Relaxed surfaces of NdNi2Si2 (I4/mmm)

Miller indices refer to the conventional cell with roughly a = 4.0 Å, c = 9.6 Å. A slab's termination, or an adsorbate's site, needn't be the most stable one. Unless it was free, the lattice is the bulk crystal's, which may come from another functional.

A (103) slab (6 Nd, 12 Ni and 12 Si atoms), relaxed in r2SCAN:
30
Lattice="4.0386 0 0 -2.0193 7.7201 0 0 0 29.2891" pbc="T T F"
Ni 2.019 1.368 8.101
Si -0.001 6.877 8.245
Nd 2.019 4.591 8.388
Si 0 2.232 8.585
Ni 2.019 7.646 8.969
Ni -0.001 5.986 10.329
Si -0.001 3.722 10.602
Nd 2.019 1.389 10.915
Si 2.019 6.731 11.134
Ni 2.018 4.436 11.495
Ni 0 2.869 12.772
Si -0.001 0.581 13.126
Nd 0 5.922 13.395
Si 2.019 3.572 13.655
Ni 2.019 1.278 14.028
Ni 2.02 7.419 15.261
Si 2.019 5.125 15.634
Nd 0 2.775 15.894
Si 2.02 0.397 16.164
Ni 0 5.828 16.517
Ni 2.02 4.261 17.794
Si 2.02 1.966 18.155
Nd 2.02 7.308 18.374
Si 0.001 4.975 18.687
Ni 0.001 2.711 18.96
Ni 2.02 1.051 20.32
Si 0 6.466 20.704
Nd 2.02 4.107 20.902
Si 0.001 1.821 21.045
Ni 2.02 7.33 21.188

A (001) slab (3 Nd, 6 Ni and 6 Si atoms), relaxed in r2SCAN with the first 5 atoms held:
15
Lattice="4.0386 0 0 0 4.0386 0 0 0 28.6124" pbc="T T F"
Si 2.019 2.019 12.546
Ni 2.019 0 13.674
Ni 0 2.019 13.674
Si 0 0 14.802
Nd 2.019 2.019 16.067
Si 0 0 7.939
Ni 2.019 0 8.89
Ni 0 2.019 8.89
Si 2.019 2.019 10.008
Nd 0 0 11.327
Si 0 0 17.303
Ni 2.019 0 18.464
Ni 0 2.019 18.464
Si 2.019 2.019 19.587
Nd 0 0 20.642

A (105) slab (12 Nd, 24 Ni and 24 Si atoms), relaxed in r2SCAN:
60
Lattice="4.0386 0 0 0 22.3463 0 0 0 25.8986" pbc="T T F"
Nd 0 0.08 7.932
Si 2.019 2.29 8.122
Si 0 13.451 8.264
Ni 2.019 4.484 8.485
Ni 0 15.615 8.477
Ni 0 2.883 9.016
Si 0 5.223 9.144
Ni 2.019 13.996 9.066
Si 2.019 16.34 9.151
Nd 2.019 7.561 9.514
Nd 0 18.685 9.496
Si 2.019 21.004 9.69
Si 0 9.862 9.916
Ni 2.019 0.938 9.964
Ni 0 12.129 10.016
Ni 2.019 10.423 10.784
Ni 0 21.5 10.758
Si 0 1.493 10.941
Si 2.019 12.696 10.976
Nd 2.019 3.863 11.218
Nd 0 15.077 11.297
Si 0 6.2 11.455
Si 2.019 17.387 11.453
Ni 2.019 19.704 11.608
Ni 0 8.461 11.713
Ni 2.019 6.704 12.487
Ni 0 17.892 12.472
Si 2.019 9.025 12.655
Si 0 20.198 12.67
Nd 2.019 0.201 12.887
Nd 0 11.422 13.012
Si 0 2.598 13.244
Si 2.019 13.772 13.228
Ni 0 4.919 13.411
Ni 2.019 16.077 13.426
Ni 2.019 3.162 14.186
Ni 0 14.266 14.29
Si 2.019 5.423 14.444
Si 0 16.582 14.445
Nd 2.019 18.892 14.602
Nd 0 7.76 14.681
Si 0 21.274 14.923
Si 2.019 10.13 14.957
Ni 0 1.201 15.114
Ni 2.019 12.47 15.141
Ni 0 10.685 15.934
Ni 2.019 21.84 15.883
Si 2.019 1.761 15.982
Si 0 12.966 16.208
Nd 0 4.063 16.385
Nd 2.019 15.284 16.403
Si 0 17.629 16.748
Si 2.019 6.4 16.755
Ni 0 19.973 16.833
Ni 2.019 8.74 16.883
Ni 0 7.139 17.413
Ni 2.019 18.354 17.422
Si 2.019 20.519 17.635
Si 0 9.333 17.776
Nd 2.019 11.543 17.966

A (112) slab (6 Nd, 12 Ni and 12 Si atoms), relaxed in r2SCAN:
30
Lattice="5.5729 0 0 0 5.7114 0 0 0 29.0773" pbc="T T F"
Si 3.002 0 7.847
Nd 4.136 2.856 8.333
Ni 1.324 1.294 8.617
Ni 1.324 4.417 8.617
Si 5.101 0 9.062
Si 1.565 2.856 10.206
Nd 2.65 0 10.923
Ni 5.423 1.449 10.854
Ni 5.423 4.262 10.854
Si 3.718 2.856 11.476
Si 0.101 0 12.656
Ni 3.983 1.43 13.286
Nd 1.194 2.856 13.312
Ni 3.983 4.281 13.286
Si 2.28 0 13.978
Si 4.195 2.856 15.1
Nd 5.281 0 15.765
Ni 2.492 1.425 15.791
Ni 2.492 4.286 15.791
Si 0.801 2.856 16.421
Si 2.757 0 17.601
Ni 1.053 1.407 18.223
Nd 3.825 2.856 18.154
Ni 1.053 4.305 18.223
Si 4.91 0 18.872
Si 1.375 2.856 20.016
Ni 5.151 1.561 20.461
Ni 5.151 4.15 20.461
Nd 2.34 0 20.744
Si 3.473 2.856 21.23
